Relaxed point defects in TmCl3Cu3I3 (P31m)

Each is one defect in a periodic cell, named by the atoms that it adds and removes. Nearby atoms may have rearranged, and its site needn't be the most stable one. Unless it was free, the lattice is the bulk crystal's, which may come from another functional.

One interstitial H atom (Cl18Cu18HI18Tm6, charge +1), loosely relaxed in r2SCAN+rVV10:
61
Lattice="10.7569 6.2105 0 0 12.421 0 0 0 12.6857" pbc="T T T"
Cl 2.266 3.932 1.277
Cl 6.226 6.211 1.3
Cl 2.26 8.505 1.306
Cl 9.44 8.501 1.258
Cl 5.839 10.119 1.323
Cl 2.693 12.425 1.323
Cl 9.829 12.421 1.289
Cl 5.839 14.716 1.316
Cl 9.426 16.322 1.32
Cu 2.389 4.171 3.704
Cu 6.001 6.221 3.733
Cu 2.394 8.325 3.74
Cu 9.55 8.29 3.673
Cu 9.607 12.458 3.701
Cu 5.971 14.527 3.731
Cu 5.965 10.354 3.753
Cu 2.422 12.429 3.755
Cu 9.546 16.55 3.751
I 1.181 2.083 4.499
I 4.767 4.167 4.534
I 8.388 6.22 4.546
I 1.18 10.38 4.544
I 8.385 10.379 4.496
I 1.225 6.236 4.561
I 4.779 8.268 4.55
I 4.809 12.436 4.582
I 8.354 14.472 4.555
Cu 1.114 2.223 7.13
Cu 4.744 4.106 7.149
Cu 8.537 10.338 7.124
Cu 8.319 6.141 7.181
Cu 1.207 6.255 7.2
Cu 4.779 8.201 7.175
Cu 1.13 10.295 7.17
Cu 8.351 14.455 7.184
Cu 4.729 12.349 7.367
H 3.993 11.095 7.512
I 6.115 10.285 8.004
I 2.248 12.499 8.019
I 2.383 4.178 8.112
I 5.954 6.153 8.109
I 9.537 8.222 8.083
I 2.418 8.319 8.114
I 9.574 12.427 8.108
I 5.947 14.446 8.067
I 9.53 16.529 8.115
Cl 4.925 8.543 11.249
Cl 4.47 12.411 11.229
Cl 1.327 2.286 11.271
Cl 4.924 3.901 11.265
Cl 0.946 6.223 11.267
Cl 8.106 6.21 11.278
Cl 1.322 10.148 11.287
Cl 8.487 10.13 11.265
Cl 8.488 14.706 11.283
Tm 3.589 2.074 12.549
Tm 0.004 4.152 12.525
Tm -0.001 8.285 12.544
Tm 7.166 8.279 12.55
Tm 3.582 10.347 12.564
Tm 7.175 16.559 12.557

One interstitial H atom (Cl18Cu18HI18Tm6, charge -1), relaxed in r2SCAN+rVV10:
61
Lattice="10.7569 6.2105 0 0 12.421 0 0 0 12.6857" pbc="T T T"
Cl 2.466 12.382 1.001
Cl 2.306 3.918 1.081
Cl 9.385 8.376 1.12
Cl 6.219 6.18 1.201
Cl 2.259 8.518 1.162
Cl 9.381 16.368 1.182
Cl 5.659 9.705 1.283
Cl 9.805 12.372 1.291
Cl 5.625 15.071 1.297
Cu 2.394 4.154 3.461
Cu 2.44 8.368 3.547
Cu 9.554 8.291 3.565
Cu 6.024 6.168 3.656
Cu 9.549 16.557 3.668
Cu 9.621 12.432 3.871
I 1.237 1.999 4.119
I 8.261 10.349 4.212
I 1.253 10.509 4.212
I 8.216 14.489 4.233
I 4.769 4.102 4.378
I 1.304 6.25 4.382
I 4.827 8.271 4.361
I 4.792 12.315 4.422
I 8.4 6.222 4.463
Cu 5.847 14.402 5.562
Cu 6.011 10.347 5.653
Cu 2.492 12.367 5.655
Cu 1.113 10.193 6.721
Cu 1.322 1.862 6.82
Cu 8.392 10.244 6.837
Cu 8.348 14.463 6.83
Cu 4.912 8.306 6.941
Cu 4.782 3.931 6.998
Cu 1.286 6.306 7.033
Cu 8.342 6.197 7.128
Cu 3.73 13.974 7.064
H 2.329 12.959 7.16
I 9.72 8.224 7.83
I 9.589 12.389 7.776
I 2.355 4.079 7.86
I 5.921 6.111 7.904
I 2.487 8.413 7.877
I 9.611 16.516 7.874
I 6.074 14.318 8.125
I 6.145 10.267 8.16
I 3.154 12.334 9.944
Cl 4.923 3.801 10.996
Cl 4.873 8.489 11.03
Cl 1.238 2.472 11.109
Cl 7.981 6.163 11.112
Cl 1.215 9.856 11.13
Cl 0.769 6.183 11.153
Cl 8.444 10.131 11.21
Cl 8.43 14.649 11.229
Tm 3.649 10.481 12.289
Cl 5.516 12.387 12.276
Tm 3.647 14.264 12.268
Tm 7.06 4.096 12.444
Tm 7.062 8.257 12.405
Tm 10.715 10.328 12.523
Tm 10.7 14.436 12.548

One interstitial H atom (Cl18Cu18HI18Tm6, atomic moments summing to 0.7 μB), loosely relaxed in r2SCAN+rVV10:
61
Lattice="10.7569 6.2105 0 0 12.421 0 0 0 12.6857" pbc="T T T"
Cl 5.851 14.778 1.248
Cl 2.269 3.906 1.311
Cl 6.286 6.224 1.296
Cl 9.423 8.535 1.309
Cl 5.852 10.117 1.317
Cl 9.831 12.442 1.321
Cl 2.612 12.457 1.268
Cl 9.418 16.361 1.294
Cl 2.228 8.582 1.374
Cu 2.418 12.463 3.745
Cu 6.036 14.622 3.659
Cu 2.404 4.175 3.763
Cu 6.022 6.27 3.761
Cu 9.564 8.318 3.756
Cu 6.007 10.356 3.76
Cu 9.608 12.456 3.766
Cu 9.634 16.591 3.757
Cu 2.418 8.37 3.85
I 4.859 12.512 4.355
I 4.794 4.205 4.535
I 8.393 14.522 4.532
I 1.202 2.094 4.562
I 8.411 6.228 4.555
I 1.238 6.255 4.57
I 4.815 8.303 4.614
I 1.22 10.432 4.643
I 8.389 10.396 4.576
H 3.791 10.747 6.432
Cu 4.504 11.972 7.065
Cu 1.193 2.088 7.207
Cu 4.773 4.016 7.205
Cu 8.35 6.206 7.218
Cu 1.2 6.261 7.224
Cu 8.426 10.338 7.22
Cu 8.259 14.42 7.21
Cu 4.819 8.286 7.291
Cu 1.176 10.354 7.326
I 5.816 14.227 7.912
I 2.376 4.17 8.073
I 5.952 6.122 8.067
I 2.417 8.299 8.147
I 9.566 8.253 8.102
I 9.573 12.433 8.1
I 9.476 16.506 8.071
I 6.105 10.284 8.267
I 2.255 12.476 8.304
Cl 4.93 3.906 11.209
Cl 8.111 6.253 11.241
Cl 1.318 2.348 11.266
Cl 0.952 6.24 11.306
Cl 4.867 8.475 11.333
Cl 1.33 10.128 11.289
Cl 8.512 10.159 11.293
Cl 4.568 12.417 11.316
Cl 8.507 14.717 11.274
Tm 3.587 2.088 12.512
Tm 7.183 4.172 12.497
Tm 7.17 8.303 12.535
Tm 0.007 4.17 12.569
Tm 0 8.305 12.573
Tm 3.579 10.364 12.579
